Relaxed point defects in ScMgNaGe2Se6 (P312)

Each is one defect in a periodic cell, named by the atoms that it adds and removes. Nearby atoms may have rearranged, and its site needn't be the most stable one. Unless it was free, the lattice is the bulk crystal's, which may come from another functional.

Sc in place of one Mg atom (Ge10Mg4Na5Sc6Se30, charge +1), relaxed in r2SCAN+rVV10:
55
Lattice="-3.305 -5.7244 7.3672 -9.915 5.7244 0 0 -11.4488 -7.3672" pbc="T T T"
Se -1.104 -9.431 -5.421
Se -4.5 -7.692 -5.428
Se -7.62 -5.755 -5.387
Ge -3.294 -5.759 -4.866
Ge -9.948 -5.726 -4.863
Mg -3.312 -9.555 -3.689
Sc -6.612 -7.68 -3.685
Sc -6.608 -3.815 -3.687
Sc -9.947 -1.888 -3.69
Ge -6.608 -11.453 -2.505
Ge -9.927 -5.755 -2.505
Ge -3.271 -5.715 -2.507
Se -8.901 -11.504 -1.954
Se -5.598 -5.752 -1.98
Se -8.792 -3.722 -1.98
Se -5.439 -1.972 -1.985
Se -8.914 -0.048 -1.959
Se -5.413 -13.406 -1.944
Se -2.292 -11.497 -1.93
Se -12.118 -9.441 -1.948
Se -5.5 -9.437 -1.948
Se -8.715 -7.691 -1.945
Se -2.118 -7.694 -1.945
Se -2.2 -3.705 -1.942
Na -9.905 -9.556 -0.038
Na -3.309 -9.53 -0.007
Na -6.606 -3.809 0.035
Na -9.905 1.905 -0.004
Se -4.31 -11.489 1.932
Se -4.489 -7.691 1.945
Se -7.613 -5.779 1.942
Se -11.018 -3.709 1.922
Se -4.4 -3.709 1.947
Se -1.188 -1.965 1.932
Se -10.926 -0.056 1.938
Se -4.31 -0.052 1.946
Se -7.72 2.011 1.948
Se -7.727 -9.448 1.974
Se -11.084 -7.697 1.971
Se -7.798 -1.956 1.95
Ge -9.896 -5.695 2.497
Ge -3.3 -5.72 2.502
Ge -6.602 0.001 2.503
Mg -3.293 -9.524 3.682
Sc -6.569 -7.607 3.683
Mg -6.599 -3.801 3.682
Sc -9.913 -1.904 3.679
Sc -3.305 -1.911 3.686
Mg -9.922 1.892 3.679
Ge -9.933 -5.694 4.856
Ge -3.301 -5.729 4.862
Se -5.603 -5.765 5.413
Se -8.811 -3.713 5.431
Se -12.024 -1.963 5.416
Na -6.603 -3.816 7.363

Sc in place of one Ge atom (Ge9Mg5Na5Sc6Se30, charge +1), loosely relaxed in r2SCAN+rVV10:
55
Lattice="-3.305 -5.7244 7.3672 -9.915 5.7244 0 0 -11.4488 -7.3672" pbc="T T T"
Sc -9.86 -5.876 -6.703
Se -4.49 -7.653 -5.488
Se -7.698 -5.723 -5.369
Se -0.985 -9.656 -5.271
Ge -3.292 -5.713 -4.882
Sc -6.612 -7.642 -3.777
Mg -3.418 -9.545 -3.73
Mg -6.566 -3.748 -3.707
Sc -9.872 -1.879 -3.724
Ge -9.967 -5.65 -3.439
Ge -6.591 -11.407 -2.516
Ge -3.319 -5.77 -2.524
Ge -6.61 -0.023 -2.402
Se -2.177 -11.452 -2.266
Se -8.837 -7.512 -2.329
Se -8.849 -3.841 -2.274
Se -2.115 -7.738 -2.034
Se -5.623 -5.786 -2.017
Se -5.398 -13.365 -1.924
Se -8.87 -11.447 -1.886
Se -5.537 -9.385 -1.948
Se -2.207 -3.774 -1.901
Se -8.919 -0.1 -1.893
Se -12.142 -9.402 -1.841
Se -5.425 -1.986 -1.847
Na -3.203 -9.584 -0.032
Na -9.727 -9.354 -0.043
Na -6.774 -3.909 -0.021
Na -6.58 -15.154 0.056
Na -10.027 1.737 0.072
Se -4.316 -11.525 1.894
Se -11.052 -7.612 1.907
Se -4.354 -0.083 1.875
Se -7.717 1.968 1.867
Se -7.675 -9.38 2.003
Se -4.451 -3.751 1.978
Se -7.856 -1.994 2.044
Se -4.487 -7.739 2.065
Se -7.58 -5.736 2.129
Se -11.043 -3.671 2.132
Se -1.129 -1.924 2.076
Se -10.936 -0.084 2.078
Ge -3.335 -5.745 2.514
Ge -6.628 -0.023 2.484
Ge -9.899 -5.693 2.607
Mg -3.345 -9.641 3.749
Sc -3.343 -1.886 3.664
Mg -9.831 1.863 3.682
Sc -6.61 -7.644 3.817
Mg -6.648 -3.751 3.788
Sc -9.903 -1.905 3.856
Ge -3.304 -5.667 4.868
Se -8.837 -3.722 5.552
Se -5.522 -5.796 5.683
Se -12.054 -1.822 5.732

Sc in place of one Ge atom (Ge9Mg5Na5Sc6Se30, charge -1), loosely relaxed in r2SCAN+rVV10:
55
Lattice="-3.305 -5.7244 7.3672 -9.915 5.7244 0 0 -11.4488 -7.3672" pbc="T T T"
Sc -9.899 -5.756 -5.991
Se -7.414 -5.718 -5.46
Se -1.186 -9.307 -5.427
Se -4.455 -7.676 -5.407
Ge -3.281 -5.718 -4.836
Sc -3.283 -13.339 -3.708
Mg -3.31 -9.553 -3.718
Mg -9.865 -9.544 -3.689
Sc -6.631 -7.605 -3.742
Mg -6.61 -3.8 -3.708
Sc -9.911 -1.946 -3.721
Ge -9.907 -5.729 -3.292
Ge -6.576 -11.428 -2.537
Ge -3.314 -5.751 -2.475
Ge -6.636 -0.016 -2.465
Se -2.206 -11.478 -2.191
Se -8.761 -7.622 -2.188
Se -8.833 -3.8 -2.185
Se -5.421 -13.404 -1.966
Se -5.482 -9.425 -1.981
Se -8.869 -11.479 -1.948
Se -12.124 -9.431 -1.851
Se -2.099 -7.697 -1.937
Se -5.611 -5.781 -1.949
Se -2.226 -3.731 -1.884
Se -5.441 -1.969 -1.899
Se -8.926 -0.062 -1.932
Na -3.226 -9.64 -0.059
Na -9.699 -9.399 -0.053
Na -6.647 -15.146 0.018
Na -6.789 -3.853 -0.044
Na -9.983 1.758 0.048
Se -11.08 -7.659 1.896
Se -4.327 -0.079 1.869
Se -7.701 1.986 1.877
Se -4.292 -11.413 1.994
Se -7.655 -9.393 2.015
Se -4.487 -7.706 2.036
Se -4.516 -3.756 1.987
Se -11.026 -3.694 2.03
Se -1.258 -2.171 1.975
Se -7.843 -1.97 1.994
Se -10.96 -0.106 2.03
Se -7.616 -5.757 2.053
Ge -9.928 -5.724 2.542
Ge -3.348 -5.715 2.543
Ge -6.602 -0.01 2.466
Mg -6.638 -3.793 3.742
Mg -3.325 -9.551 3.757
Sc -6.608 -7.632 3.779
Sc -9.925 -1.904 3.767
Ge -3.309 -5.689 4.903
Se -8.841 -3.723 5.466
Se -12.058 -1.926 5.547
Se -5.583 -5.773 5.563

Sc in place of one Ge atom (Ge9Mg5Na5Sc6Se30, charge -3), loosely relaxed in r2SCAN+rVV10:
55
Lattice="-3.305 -5.7244 7.3672 -9.915 5.7244 0 0 -11.4488 -7.3672" pbc="T T T"
Sc -9.902 -5.743 -6.091
Se -1.195 -9.293 -5.483
Se -7.417 -5.718 -5.509
Se -4.441 -7.675 -5.439
Ge -3.296 -5.689 -4.874
Mg -3.311 -9.55 -3.763
Sc -6.643 -7.607 -3.795
Mg -6.636 -3.798 -3.777
Sc -9.92 -1.955 -3.77
Sc -3.241 -13.367 -3.689
Mg -9.877 -9.535 -3.702
Ge -9.932 -5.702 -3.339
Ge -6.574 -11.451 -2.522
Ge -3.315 -5.718 -2.509
Se -2.217 -11.38 -2.208
Se -8.725 -7.573 -2.222
Se -8.827 -3.786 -2.221
Se -5.489 -9.414 -2.028
Se -11.934 -9.235 -1.997
Se -2.113 -7.678 -1.99
Se -5.615 -5.787 -1.999
Se -5.525 -2.038 -1.987
Se -8.933 -0.103 -1.999
Se -5.401 -13.399 -1.929
Se -8.851 -11.491 -1.913
Se -2.241 -3.728 -1.871
Na -3.28 -9.552 -0.06
Na -9.718 -9.344 -0.112
Na -6.7 -3.856 -0.029
Na -9.996 1.669 0.055
Se -11.111 -7.648 1.841
Se -7.636 -5.796 1.928
Se -11.013 -3.695 1.935
Se -1.242 -2.143 1.892
Se -4.323 -0.075 1.865
Se -7.701 1.954 1.872
Se -4.303 -11.385 1.966
Se -7.676 -9.386 1.953
Se -7.816 -1.995 1.976
Se -4.434 -7.633 2.22
Se -4.452 -3.829 2.189
Se -11.026 -0.081 2.217
Ge -9.926 -5.715 2.461
Ge -6.591 -0.042 2.476
Ge -3.332 -5.712 3.197
Mg -3.313 -9.534 3.743
Mg -6.627 -3.829 3.712
Sc -6.596 -7.595 3.768
Sc -9.964 -1.92 3.786
Ge -9.942 -5.759 4.83
Se -5.844 -5.753 5.416
Se -8.802 -3.776 5.405
Se -11.96 -2.185 5.445
Ge -3.288 -5.69 5.722
Na -6.67 -3.758 7.341

Sc in place of one Ge atom (Ge9Mg5Na5Sc6Se30, charge -2, atomic moments summing to 0.6 μB), loosely relaxed in r2SCAN+rVV10:
55
Lattice="-3.305 -5.7244 7.3672 -9.915 5.7244 0 0 -11.4488 -7.3672" pbc="T T T"
Sc -9.9 -5.75 -6.121
Se -1.186 -9.308 -5.477
Se -7.422 -5.716 -5.514
Se -4.448 -7.67 -5.433
Ge -3.284 -5.699 -4.865
Mg -3.314 -9.548 -3.757
Sc -6.645 -7.603 -3.789
Mg -6.628 -3.796 -3.763
Sc -9.917 -1.953 -3.765
Sc -3.261 -13.344 -3.711
Mg -9.878 -9.54 -3.691
Ge -9.922 -5.708 -3.37
Ge -6.572 -11.436 -2.525
Ge -3.321 -5.737 -2.503
Se -2.204 -11.42 -2.226
Se -8.752 -7.588 -2.231
Se -8.833 -3.795 -2.231
Se -5.486 -9.41 -2.015
Se -2.11 -7.691 -1.982
Se -5.621 -5.782 -1.995
Se -5.495 -2.017 -1.952
Se -8.934 -0.095 -1.974
Se -5.402 -13.393 -1.942
Se -8.853 -11.487 -1.916
Se -11.993 -9.28 -1.911
Se -2.238 -3.737 -1.875
Na -3.25 -9.585 -0.06
Na -9.694 -9.35 -0.084
Na -6.661 -15.17 -0.001
Na -6.746 -3.865 -0.04
Na -10.001 1.679 0.059
Se -11.095 -7.645 1.855
Se -1.251 -2.145 1.911
Se -4.334 -0.081 1.86
Se -7.711 1.962 1.872
Se -4.294 -11.397 1.97
Se -7.658 -9.383 1.977
Se -7.621 -5.779 1.993
Se -11.017 -3.691 1.987
Se -7.828 -1.991 1.996
Se -4.474 -3.815 2.131
Se -4.445 -7.656 2.175
Se -11.002 -0.086 2.176
Ge -9.923 -5.715 2.496
Ge -6.602 -0.028 2.476
Ge -3.333 -5.714 2.987
Mg -6.623 -3.81 3.738
Mg -3.319 -9.544 3.755
Sc -6.603 -7.618 3.777
Sc -9.933 -1.915 3.791
Ge -9.945 -5.759 4.861
Ge -3.295 -5.688 5.433
Se -8.82 -3.766 5.444
Se -5.768 -5.754 5.504
Se -11.988 -2.111 5.516

Sc in place of one Se atom (Ge10Mg5Na5Sc6Se29, charge +1), loosely relaxed in r2SCAN+rVV10:
55
Lattice="-3.305 -5.7244 7.3672 -9.915 5.7244 0 0 -11.4488 -7.3672" pbc="T T T"
Ge -10.074 -5.746 -5.673
Se -1.211 -8.872 -5.485
Se -4.526 -7.632 -5.408
Se -7.588 -5.737 -5.397
Sc -6.617 -7.537 -3.751
Mg -6.501 -3.995 -3.657
Sc -3.29 -13.358 -3.62
Mg -9.678 -9.55 -3.625
Mg -3.488 -9.365 -3.629
Sc -9.831 -2.047 -3.467
Ge -9.932 -5.733 -3.075
Ge -3.115 -5.733 -2.973
Ge -6.609 -11.314 -2.361
Se -8.749 -7.565 -2.081
Se -5.349 -5.818 -2.095
Se -8.711 -3.852 -2.061
Se -2.095 -7.701 -2.008
Se -2.204 -3.741 -1.997
Se -5.533 -1.976 -1.967
Se -9.008 0.025 -1.995
Se -2.31 -11.471 -1.876
Se -5.489 -13.373 -1.783
Se -8.896 -11.451 -1.795
Se -5.558 -9.308 -1.819
Se -12.255 -9.392 -1.585
Sc -3.414 -13.245 -0.048
Na -3.296 -9.223 0.036
Na -6.524 -3.95 -0.019
Na -9.738 -9.393 0.083
Na -10.079 1.825 0.126
Na -3.539 1.894 0.115
Se -11.302 -7.453 1.816
Ge -6.23 -11.493 1.933
Se -7.652 1.954 1.94
Se -7.683 -9.434 2.03
Se -7.687 -5.754 1.966
Se -4.478 -7.622 2.144
Se -11.109 -3.566 2.062
Se -7.786 -1.966 2.119
Se -4.259 -0.029 2.111
Se -4.554 -3.737 2.192
Se -10.973 -0.06 2.18
Se -1.251 -2.282 2.263
Ge -9.974 -5.585 2.468
Ge -6.574 -0.011 2.634
Ge -3.326 -5.653 2.788
Sc -6.692 -7.687 3.724
Mg -6.734 -3.944 3.774
Sc -9.909 -1.849 3.848
Mg -3.216 -9.215 3.977
Ge -10.013 -5.749 4.835
Ge -3.455 -5.718 5.174
Se -8.918 -3.759 5.489
Se -5.762 -5.813 5.593
Se -11.999 -1.84 5.731

Sc in place of one Se atom (Ge10Mg5Na5Sc6Se29, charge +3), loosely relaxed in r2SCAN+rVV10:
55
Lattice="-3.305 -5.7244 7.3672 -9.915 5.7244 0 0 -11.4488 -7.3672" pbc="T T T"
Se -1.145 -9.373 -5.517
Se -4.562 -7.644 -5.492
Se -7.674 -5.734 -5.444
Ge -9.933 -5.698 -4.829
Sc -3.324 -13.33 -3.662
Mg -9.779 -9.496 -3.651
Mg -3.572 -9.365 -3.713
Sc -6.597 -7.592 -3.743
Mg -6.428 -4.023 -3.681
Sc -9.831 -2.124 -3.457
Ge -3.133 -5.733 -3.004
Ge -6.66 -11.337 -2.363
Ge -9.904 -5.709 -2.422
Se -2.127 -7.771 -2.123
Se -5.359 -5.847 -2.112
Se -2.211 -3.745 -2.066
Se -5.534 -1.989 -2.06
Se -9.037 -0.015 -2.081
Se -5.577 -9.33 -1.855
Se -8.695 -7.647 -1.937
Se -5.447 -13.359 -1.78
Se -8.941 -11.479 -1.822
Se -2.322 -11.514 -1.759
Se -8.663 -3.783 -1.847
Se -12.215 -9.413 -1.748
Sc -3.383 -13.43 -0.071
Na -3.329 -9.207 -0.007
Na -6.365 -3.936 -0.017
Na -3.635 1.795 0.031
Na -10.031 1.865 0.028
Na -9.771 -9.454 0.074
Se -11.362 -7.494 1.801
Se -7.719 -5.795 1.849
Ge -6.225 -11.547 1.93
Se -7.649 -9.497 1.935
Se -4.5 -7.592 2.021
Se -11.143 -3.566 1.977
Se -7.8 -1.982 2.046
Se -1.208 -1.946 2.047
Se -7.704 1.97 1.971
Se -4.476 -3.679 2.128
Se -4.329 -0.028 2.115
Se -10.952 0.06 2.119
Ge -9.995 -5.578 2.394
Ge -6.645 -0.028 2.634
Ge -3.316 -5.655 2.672
Sc -6.686 -7.688 3.632
Mg -6.758 -3.973 3.666
Sc -9.926 -1.848 3.758
Mg -3.24 -9.235 3.876
Ge -10.037 -5.768 4.755
Ge -3.458 -5.757 5.04
Se -8.952 -3.772 5.394
Se -5.755 -5.814 5.49
Se -12.009 -1.856 5.635

Sc in place of one Se atom (Ge10Mg5Na5Sc6Se29, charge +5), relaxed in r2SCAN+rVV10:
55
Lattice="-3.305 -5.7244 7.3672 -9.915 5.7244 0 0 -11.4488 -7.3672" pbc="T T T"
Se -1.121 -9.417 -5.555
Se -4.721 -7.76 -5.638
Se -7.635 -5.685 -5.338
Ge -9.933 -5.744 -4.823
Mg -3.722 -9.527 -3.894
Sc -6.641 -7.614 -3.678
Mg -9.797 -9.53 -3.606
Sc -9.811 -2.012 -3.647
Mg -6.795 -3.99 -3.43
Se -2.384 -7.277 -2.918
Ge -3.589 -5.155 -2.685
Ge -6.616 -11.359 -2.378
Ge -9.976 -5.705 -2.424
Se -5.566 -2.013 -2.118
Se -9.062 -0.005 -2.143
Se -5.495 -9.347 -1.877
Se -8.722 -7.616 -1.891
Se -5.425 -13.39 -1.784
Se -8.882 -11.48 -1.79
Se -2.382 -11.463 -1.817
Se -12.122 -9.425 -1.779
Se -5.638 -5.814 -1.81
Se -8.981 -3.648 -1.788
Se -2.222 -3.548 -1.779
Na -3.003 -8.833 -0.238
Sc -3.324 -13.466 -0.128
Na -3.588 1.736 -0.024
Na -6.593 -3.701 0.068
Na -9.839 1.791 0.077
Na -9.523 -9.507 0.22
Se -11.28 -7.539 1.752
Se -7.686 -5.895 1.813
Ge -6.006 -12.233 1.905
Se -4.469 -7.667 2.048
Se -11.087 -3.566 1.957
Se -1.171 -1.984 2.003
Se -4.349 -0.16 1.983
Se -7.691 1.969 2.04
Se -4.464 -3.722 2.066
Se -7.841 -1.977 2.059
Se -10.934 0.021 2.105
Ge -9.957 -5.585 2.359
Se -7.262 -9.983 2.459
Ge -3.3 -5.681 2.644
Ge -6.625 -0.061 2.618
Mg -6.74 -3.969 3.627
Sc -3.304 -1.94 3.648
Sc -6.599 -7.578 3.72
Sc -9.919 -1.855 3.795
Mg -3.184 -9.217 3.872
Ge -10.038 -5.757 4.716
Ge -3.395 -5.748 5.015
Se -8.933 -3.8 5.396
Se -5.7 -5.752 5.476
Se -11.989 -1.855 5.659

Sc in place of one Se atom (Ge10Mg5Na5Sc6Se29, charge +2, atomic moments summing to 0.7 μB), loosely relaxed in r2SCAN+rVV10:
55
Lattice="-3.305 -5.7244 7.3672 -9.915 5.7244 0 0 -11.4488 -7.3672" pbc="T T T"
Se -1.154 -9.151 -5.55
Se -4.522 -7.62 -5.436
Se -7.584 -5.73 -5.439
Ge -9.968 -5.711 -5.136
Sc -3.298 -13.339 -3.672
Mg -3.531 -9.377 -3.668
Sc -6.593 -7.561 -3.746
Mg -9.758 -9.506 -3.629
Mg -6.468 -4.007 -3.64
Sc -9.848 -2.082 -3.506
Ge -3.132 -5.719 -2.968
Ge -9.92 -5.708 -2.685
Ge -6.63 -11.319 -2.364
Se -2.108 -7.738 -2.081
Se -5.36 -5.832 -2.078
Se -8.716 -7.605 -1.992
Se -2.213 -3.737 -1.992
Se -5.538 -1.976 -1.976
Se -9.031 -0.011 -2.042
Se -8.695 -3.798 -1.949
Se -5.457 -13.355 -1.798
Se -8.91 -11.453 -1.801
Se -2.309 -11.466 -1.841
Se -5.561 -9.314 -1.835
Se -12.213 -9.387 -1.695
Sc -3.388 -13.332 -0.057
Na -3.305 -9.182 0.032
Na -6.478 -3.925 0.016
Na -9.729 -9.404 0.089
Na -10.026 1.814 0.071
Na -3.579 1.889 0.069
Se -11.32 -7.461 1.806
Se -7.7 -5.764 1.942
Ge -6.218 -11.486 1.954
Se -7.674 -9.446 2.025
Se -11.127 -3.557 2.044
Se -7.686 1.971 1.967
Se -4.502 -7.617 2.111
Se -1.234 -2.116 2.093
Se -7.801 -1.971 2.1
Se -4.303 -0.019 2.093
Se -4.52 -3.713 2.163
Se -10.965 0.016 2.165
Ge -9.982 -5.571 2.456
Ge -6.614 -0.012 2.634
Ge -3.329 -5.66 2.736
Sc -6.691 -7.675 3.724
Mg -6.738 -3.941 3.75
Sc -9.92 -1.838 3.823
Mg -3.234 -9.224 3.951
Ge -10.027 -5.756 4.818
Ge -3.445 -5.727 5.112
Se -8.945 -3.756 5.462
Se -5.744 -5.796 5.573
Se -12.001 -1.842 5.697

Sc in place of one Se atom (Ge10Mg5Na5Sc6Se29, charge +4, atomic moments summing to 0.6 μB), loosely relaxed in r2SCAN+rVV10:
55
Lattice="-3.305 -5.7244 7.3672 -9.915 5.7244 0 0 -11.4488 -7.3672" pbc="T T T"
Se -1.148 -9.355 -5.529
Se -4.599 -7.612 -5.497
Se -7.679 -5.722 -5.426
Ge -9.949 -5.702 -4.841
Mg -3.585 -9.386 -3.75
Mg -9.785 -9.516 -3.654
Sc -6.639 -7.602 -3.735
Mg -6.554 -3.986 -3.633
Sc -9.835 -2.089 -3.506
Ge -3.231 -5.687 -2.766
Ge -6.636 -11.343 -2.379
Ge -9.925 -5.713 -2.437
Se -2.155 -7.729 -2.151
Se -5.539 -1.992 -2.075
Se -9.035 -0.011 -2.1
Se -5.461 -5.831 -2.028
Se -2.21 -3.714 -2.041
Se -5.559 -9.327 -1.871
Se -8.709 -7.642 -1.932
Se -5.414 -13.361 -1.766
Se -8.909 -11.495 -1.824
Se -2.332 -11.515 -1.78
Se -12.149 -9.448 -1.824
Se -8.743 -3.752 -1.842
Sc -3.29 -13.517 -0.137
Na -3.3 -9.209 -0.015
Na -6.434 -3.834 0.02
Na -9.97 1.841 0.037
Na -3.608 1.828 0.017
Na -9.75 -9.488 0.069
Se -11.335 -7.512 1.797
Se -7.701 -5.804 1.831
Se -7.68 -9.515 2.015
Se -4.501 -7.629 2.031
Se -11.108 -3.566 1.952
Se -7.789 -1.986 2.043
Se -1.201 -1.952 2.01
Se -7.69 1.964 1.978
Ge -6.332 -11.524 2.075
Se -4.469 -3.708 2.115
Se -10.94 0.037 2.098
Se -4.319 -0.032 2.069
Ge -9.977 -5.58 2.379
Ge -3.303 -5.682 2.649
Ge -6.623 -0.038 2.618
Sc -6.682 -7.624 3.64
Mg -6.738 -3.963 3.671
Sc -3.315 -1.889 3.658
Mg -3.193 -9.244 3.85
Sc -9.905 -1.854 3.753
Ge -10.028 -5.76 4.741
Ge -3.433 -5.791 5.017
Se -8.931 -3.779 5.39
Se -5.723 -5.821 5.508
Se -11.983 -1.878 5.631

Ge in place of one Na atom (Ge11Mg5Na4Sc5Se30, charge +1), relaxed in r2SCAN+rVV10:
55
Lattice="-3.305 -5.7244 7.3672 -9.915 5.7244 0 0 -11.4488 -7.3672" pbc="T T T"
Se -7.619 -5.755 -5.462
Se -1.106 -9.452 -5.438
Se -4.505 -7.715 -5.44
Ge -9.93 -5.736 -4.877
Mg -9.92 -9.543 -3.676
Mg -3.303 -9.541 -3.686
Sc -6.567 -7.662 -3.672
Mg -6.61 -3.808 -3.696
Sc -9.94 -1.912 -3.726
Sc -3.316 -13.334 -3.649
Ge -3.318 -5.701 -2.564
Ge -9.912 -5.706 -2.503
Ge -6.589 -11.437 -2.446
Se -2.124 -7.661 -2.003
Se -5.609 -5.757 -1.987
Se -8.805 -3.695 -1.976
Se -2.213 -3.708 -1.986
Se -5.419 -1.974 -2.002
Se -8.906 -0.068 -1.997
Se -5.422 -13.417 -1.906
Se -8.901 -11.466 -1.871
Se -2.286 -11.477 -1.944
Se -12.094 -9.457 -1.873
Se -5.487 -9.42 -1.917
Se -8.745 -7.696 -1.916
Ge -9.914 -9.544 0.03
Na -3.272 -9.495 0.003
Na -6.591 -3.779 -0.004
Na -9.935 1.872 0
Na -3.32 1.865 0.002
Se -7.724 -9.446 1.847
Se -4.318 -11.505 1.896
Se -11.078 -7.681 1.854
Se -7.592 -5.758 1.915
Se -11.013 -3.697 1.945
Se -4.475 -7.667 1.974
Se -4.393 -3.699 1.987
Se -7.804 -1.952 1.984
Se -1.202 -1.98 1.969
Se -10.911 -0.052 1.991
Se -4.335 -0.05 1.995
Se -7.728 2.016 1.984
Ge -6.616 -11.472 2.436
Ge -9.883 -5.706 2.452
Ge -3.286 -5.703 2.548
Ge -6.628 0.004 2.555
Mg -3.306 -9.55 3.673
Sc -6.597 -7.598 3.663
Mg -6.602 -3.81 3.695
Sc -9.924 -1.928 3.707
Ge -9.922 -5.742 4.817
Ge -3.294 -5.755 4.913
Se -5.601 -5.782 5.428
Se -8.812 -3.746 5.411
Se -12.025 -1.994 5.446

Ge in place of one Na atom (Ge11Mg5Na4Sc5Se30, charge -1), loosely relaxed in r2SCAN+rVV10:
55
Lattice="-3.305 -5.7244 7.3672 -9.915 5.7244 0 0 -11.4488 -7.3672" pbc="T T T"
Se -4.498 -7.701 -5.558
Se -1.11 -9.489 -5.471
Se -7.637 -5.776 -5.519
Ge -9.929 -5.777 -4.894
Mg -6.621 -3.789 -3.824
Sc -9.933 -1.905 -3.809
Mg -3.285 -9.535 -3.724
Sc -6.541 -7.679 -3.684
Sc -3.365 -13.338 -3.644
Ge -3.342 -5.696 -2.67
Ge -9.902 -5.733 -2.517
Se -2.081 -7.611 -2.077
Se -5.623 -5.625 -2.078
Se -8.808 -3.688 -2.053
Se -2.214 -3.72 -2.079
Se -5.444 -1.967 -2.084
Se -5.322 -13.691 -1.993
Se -9.118 -11.444 -1.953
Se -5.308 -9.207 -2.049
Se -8.929 -0.075 -2.044
Se -2.264 -11.484 -1.931
Se -12.112 -9.509 -1.887
Se -8.726 -7.692 -1.899
Ge -6.506 -11.444 -1.499
Ge -10.029 -9.751 -0.222
Na -3.239 -9.419 -0.074
Na -6.668 -3.633 0.005
Na -3.332 1.729 0.001
Na -9.841 1.846 0.023
Se -4.314 -11.491 1.822
Se -7.722 -9.429 1.75
Se -11.095 -7.646 1.836
Se -4.5 -7.658 1.893
Se -7.627 -5.726 1.875
Se -11.038 -3.671 1.924
Se -4.388 -3.71 1.897
Se -1.202 -2.014 1.945
Se -10.927 -0.07 1.929
Se -7.757 -1.887 2.217
Se -4.418 -0.042 2.181
Se -7.689 1.922 2.181
Ge -6.629 -11.459 2.324
Ge -9.921 -5.679 2.436
Ge -3.298 -5.701 2.473
Ge -6.604 0.011 3.276
Mg -3.334 -9.55 3.602
Sc -6.626 -7.633 3.566
Mg -6.614 -3.826 3.679
Sc -9.92 -1.9 3.723
Mg -9.912 1.919 3.653
Ge -3.327 -5.791 4.845
Ge -9.936 -5.711 4.8
Se -5.635 -5.86 5.356
Se -12.115 -2.051 5.383
Se -8.842 -3.747 5.454

Ge in place of one Na atom (Ge11Mg5Na4Sc5Se30, charge -3), loosely relaxed in r2SCAN+rVV10:
55
Lattice="-3.305 -5.7244 7.3672 -9.915 5.7244 0 0 -11.4488 -7.3672" pbc="T T T"
Se -4.52 -7.699 -5.585
Se -7.642 -5.761 -5.551
Se -1.13 -9.475 -5.505
Ge -9.933 -5.74 -4.931
Mg -6.615 -3.793 -3.855
Mg -3.316 -9.536 -3.782
Sc -9.889 -1.853 -3.806
Sc -6.56 -7.706 -3.731
Ge -3.327 -5.707 -2.727
Ge -9.913 -5.693 -2.551
Se -2.171 -7.69 -2.164
Se -5.622 -5.704 -2.152
Se -5.34 -2.204 -2.165
Se -5.266 -13.66 -2.091
Se -5.349 -9.255 -2.073
Se -2.167 -3.76 -2.126
Se -9.137 -0.033 -2.148
Se -2.28 -11.487 -1.986
Se -9.135 -11.315 -1.978
Se -8.746 -7.667 -1.96
Se -8.808 -3.687 -2.029
Se -12.124 -9.47 -1.944
Ge -6.544 -11.455 -1.562
Ge -6.608 -0.008 -1.609
Ge -10.023 -9.665 -0.248
Na -3.158 -9.425 -0.052
Na -6.645 -3.786 -0.017
Na -9.885 1.795 -0.038
Se -7.718 -9.448 1.649
Se -4.324 -11.523 1.714
Se -4.482 -7.686 1.878
Se -4.38 -3.73 1.857
Se -1.181 -1.995 1.892
Se -10.936 -0.054 1.923
Se -11.03 -7.584 2.027
Se -7.695 -5.72 2.07
Se -11.003 -3.757 2.113
Se -7.76 -1.878 2.08
Se -4.433 -0.026 2.107
Se -7.71 1.921 2.113
Ge -6.618 -11.453 2.26
Ge -3.305 -5.726 2.473
Ge -9.909 -5.692 3.154
Ge -6.637 -0.029 3.191
Mg -3.319 -9.55 3.578
Sc -6.666 -7.633 3.585
Mg -6.628 -3.815 3.636
Sc -3.353 -1.88 3.632
Mg -9.934 1.94 3.599
Sc -9.908 -1.936 3.704
Ge -3.329 -5.786 4.853
Se -8.674 -3.499 5.345
Se -5.62 -5.861 5.394
Se -12.093 -2.02 5.42
Na -6.618 -3.9 7.296

Ge in place of one Na atom (Ge11Mg5Na4Sc5Se30, charge -4, atomic moments summing to 0.6 μB), loosely relaxed in r2SCAN+rVV10:
55
Lattice="-3.305 -5.7244 7.3672 -9.915 5.7244 0 0 -11.4488 -7.3672" pbc="T T T"
Se -4.484 -7.679 -5.571
Se -7.459 -5.704 -5.552
Se -1.226 -9.302 -5.462
Ge -9.964 -5.732 -5.415
Mg -3.305 -9.534 -3.772
Sc -6.563 -7.681 -3.763
Mg -6.613 -3.774 -3.833
Sc -9.896 -1.86 -3.792
Ge -9.908 -5.708 -2.958
Ge -3.325 -5.706 -2.672
Se -8.827 -3.748 -2.15
Se -5.259 -13.667 -2.107
Se -2.224 -11.479 -2.118
Se -5.346 -9.253 -2.095
Se -2.163 -7.673 -2.096
Se -8.755 -7.617 -2.102
Se -5.617 -5.71 -2.112
Se -2.174 -3.751 -2.067
Se -5.35 -2.209 -2.122
Se -9.133 -0.03 -2.102
Se -9.121 -11.324 -1.99
Se -12.126 -9.475 -1.837
Ge -6.526 -11.456 -1.582
Ge -6.613 -0.006 -1.566
Ge -9.986 -9.733 -0.186
Na -3.161 -9.466 -0.064
Na -6.741 -3.837 -0.029
Na -9.921 1.779 -0.005
Se -7.662 -9.417 1.689
Se -4.303 -11.441 1.781
Se -4.473 -7.692 1.939
Se -4.462 -3.778 1.877
Se -1.27 -2.175 1.934
Se -11.034 -7.573 2.031
Se -10.953 -0.088 1.958
Se -7.704 -5.733 2.118
Se -11.01 -3.766 2.149
Se -7.776 -1.884 2.091
Se -4.43 -0.029 2.073
Se -7.697 1.915 2.085
Ge -6.599 -11.435 2.312
Ge -3.317 -5.721 2.527
Ge -9.926 -5.708 3.19
Ge -6.621 -0.027 3.17
Mg -3.323 -9.545 3.63
Sc -6.662 -7.633 3.64
Sc -3.338 -1.886 3.6
Mg -9.913 1.947 3.627
Mg -6.629 -3.825 3.656
Sc -9.915 -1.941 3.73
Ge -3.325 -5.764 4.914
Se -8.674 -3.505 5.366
Se -5.623 -5.866 5.45
Se -12.097 -2.018 5.458
Na -6.597 -3.837 7.304
